Relaxed surfaces of Ba3V2O8 (R-3m)

Miller indices refer to the conventional cell with roughly a = 5.8 Å, c = 21.4 Å. A slab's termination, or an adsorbate's site, needn't be the most stable one. Unless it was free, the lattice is the bulk crystal's, which may come from another functional.

A (0001) slab (6 Ba, 16 O and 4 V atoms), relaxed in r2SCAN:
26
Lattice="5.7897 0 0 -2.8949 5.0141 0 0 0 28.3883" pbc="T T F"
Ba 0 0 8.046
O 2.895 0.071 8.479
O 1.509 2.472 8.479
O 4.281 2.472 8.479
V 2.895 1.671 9.074
O 0 0 10.501
Ba 0 3.343 10.586
O 2.895 1.671 10.785
V 0 0 12.215
O 0 1.61 12.79
O -1.501 4.209 12.79
O 1.501 4.209 12.79
Ba 2.895 1.671 13.365
Ba 0 3.343 15.024
O 1.394 0.805 15.598
O 4.396 0.805 15.598
O 2.895 3.405 15.598
V 0 0 16.173
O 0 3.343 17.603
Ba 2.895 1.671 17.802
O 0 0 17.887
V 0 3.343 19.314
O -1.386 2.543 19.909
O 1.386 2.543 19.909
O 0 4.943 19.909
Ba 0 0 20.342

A (10-11) slab (18 Ba, 48 O and 12 V atoms), relaxed in r2SCAN:
78
Lattice="7.8607 0 0 -3.5962 10.7657 0 0 0 30.4435" pbc="T T F"
Ba 7.753 0.019 8.406
Ba -1.873 6.852 9.03
O -1.381 9.891 9.04
Ba 3.823 1.727 9.1
O 1.272 2.302 9.112
O 4.218 4.556 9.193
O -0.279 4.713 9.241
O 3.608 8.197 9.153
O 6.452 2.086 9.295
O 0.804 7.52 9.276
O 1.796 10.213 9.291
V -0.104 3.123 9.761
V 2.031 8.563 9.769
V -1.501 9.929 10.744
V 4.231 4.579 10.872
O -3.064 10.539 11.057
O 3.275 0.216 11.419
O 5.533 5.581 11.404
O -1.342 8.354 11.397
O 4.414 2.954 11.451
O -0.061 3.159 11.487
O 2.015 8.545 11.501
O 2.823 5.217 11.573
Ba 0.45 6.056 11.636
Ba 6.065 0.701 11.822
Ba 4.236 7.595 12.847
Ba 2.142 2.299 12.907
Ba 0.296 9.174 13.722
Ba 6.07 3.867 13.768
O -1.233 6.721 13.924
O 4.458 1.341 13.979
O -0.213 1.585 14.106
O 3.045 9.748 14.101
O 0.918 4.333 14.185
O 1.958 6.963 14.175
O -2.062 10.198 14.374
O 3.673 4.751 14.527
V 7.844 0.012 14.761
V 2.119 5.381 14.822
V -1.451 6.809 15.621
V 4.282 1.412 15.683
O 4.856 7.439 15.916
O 2.73 1.992 16.069
O 5.484 2.442 16.343
O -1.29 5.227 16.268
O -0.25 7.857 16.259
O 0.881 10.605 16.338
O 7.667 0.083 16.464
O 1.901 5.469 16.52
Ba 0.372 3.016 16.722
Ba 2.459 8.324 16.676
Ba -1.474 9.891 17.537
Ba 4.293 4.595 17.596
Ba 6.06 0.724 18.621
Ba 0.219 6.134 18.807
O 6.514 3.645 18.942
O -2.154 6.973 18.87
O 0.99 1.209 19.025
O 2.01 3.836 19.047
O 2.996 6.609 19.039
O 0.729 9.031 18.956
O 4.115 9.236 18.993
O 3.732 1.651 19.386
V 4.298 7.611 19.572
V 2.17 2.261 19.699
V 6.498 3.627 20.675
V 0.772 9.067 20.682
O 2.077 10.104 21.149
O 6.732 1.977 21.153
O -0.135 4.67 21.168
O 0.948 7.477 21.202
O 4.921 3.993 21.291
O 4.311 7.635 21.25
O -0.604 9.889 21.332
Ba -3.155 10.464 21.343
O 2.049 2.299 21.404
Ba 2.541 5.338 21.414
Ba 4.372 1.405 22.038

A (01-15) slab (12 Ba, 32 O and 8 V atoms), relaxed in r2SCAN:
52
Lattice="5.7897 0 0 2.8949 10.9751 0 0 0 27.9029" pbc="T T F"
O 5.79 4.579 7.986
O 1.443 1.284 8.188
O 4.346 1.284 8.188
O 5.79 7.373 8.537
V 5.79 1.007 9.025
Ba 2.895 3.329 9.02
Ba 5.79 10.172 9.095
V 5.79 5.746 9.156
Ba 2.895 7.629 9.219
O 2.895 10.274 9.417
O 4.358 5.5 10.115
O 7.221 5.5 10.115
O 5.79 1.91 10.479
O 2.895 0.591 11.245
O 4.377 8.443 11.275
O 7.202 8.443 11.275
O 2.895 3.374 11.738
Ba 5.79 3.833 12.204
V 5.79 8.205 12.225
Ba 2.895 10.534 12.296
V 2.895 1.8 12.438
Ba 2.895 6.143 12.461
O 5.79 6.598 12.83
O 1.509 1.61 13.428
O 4.28 1.61 13.428
O 5.79 9.294 13.521
O 2.895 7.882 14.382
O 1.509 4.59 14.475
O 4.28 4.59 14.475
O 2.895 10.577 15.073
Ba 2.895 0.057 15.441
V 2.895 4.4 15.464
Ba 5.79 6.641 15.607
Ba 5.79 2.367 15.699
V 2.895 8.97 15.678
O 2.895 2.826 16.165
O 4.307 8.732 16.628
O 7.272 8.732 16.628
O 2.895 5.609 16.658
O 5.79 4.29 17.424
O 1.432 0.7 17.788
O 4.358 0.7 17.788
O 5.79 6.901 18.486
V 5.79 0.454 18.747
Ba 5.79 9.546 18.684
Ba 2.895 7.003 18.807
Ba 2.895 2.871 18.882
V 5.79 5.193 18.878
O 2.895 9.802 19.366
O 1.443 4.916 19.714
O 4.346 4.916 19.714
O 5.79 1.621 19.917

A (01-18) slab (15 Ba, 40 O and 10 V atoms), relaxed in r2SCAN with the first 25 atoms held:
65
Lattice="5.7897 0 0 0 15.1458 0 0 0 28.2142" pbc="T T F"
O 2.895 7.646 12.111
V 2.895 5.949 12.358
O 2.895 2.314 12.644
Ba 0 7.969 12.598
O 1.398 12.677 12.611
O 4.391 12.677 12.611
O 0 0.725 13.215
O 1.496 5.508 13.248
O 4.293 5.508 13.248
Ba 2.895 10.216 13.261
V 0 12.236 13.501
O 0 10.539 13.748
Ba 2.895 14.452 14.107
O 0 3.22 14.466
V 0 1.522 14.713
Ba 2.895 3.543 14.953
O 1.496 8.251 14.966
O 4.293 8.251 14.966
O 0 13.034 14.999
O 1.398 1.081 15.604
O 4.391 1.081 15.604
Ba 0 5.789 15.616
O 2.895 11.444 15.57
V 2.895 7.81 15.856
O 2.895 6.113 16.104
O 1.462 6.326 8.046
O 4.328 6.326 8.046
Ba 2.895 4.131 8.55
O 0 9.718 8.548
V 0 5.979 8.846
O 0 4.284 9.083
Ba 2.895 8.084 9.388
O 0 12.286 9.743
V 0 10.546 9.969
O 1.507 1.926 10.258
O 4.283 1.926 10.258
O 0 6.76 10.382
Ba 2.895 12.327 10.413
O 1.439 10.099 10.844
O 4.351 10.099 10.844
O 2.895 5.128 10.87
Ba 0 14.826 10.891
V 2.895 1.515 11.136
O 2.895 14.915 11.3
Ba 0 3.773 11.675
Ba 0 9.986 16.539
O 2.895 13.99 16.914
V 2.895 12.243 17.078
O 2.895 8.631 17.344
Ba 0 14.078 17.324
O 1.439 3.659 17.371
O 4.351 3.659 17.371
Ba 2.895 1.431 17.802
O 0 6.999 17.832
O 1.507 11.832 17.956
O 4.283 11.832 17.956
V 0 3.213 18.245
O 0 1.473 18.471
Ba 2.895 5.674 18.826
O 0 9.474 19.131
V 0 7.779 19.368
O 0 4.041 19.666
Ba 2.895 9.627 19.664
O 1.462 7.432 20.168
O 4.328 7.432 20.168
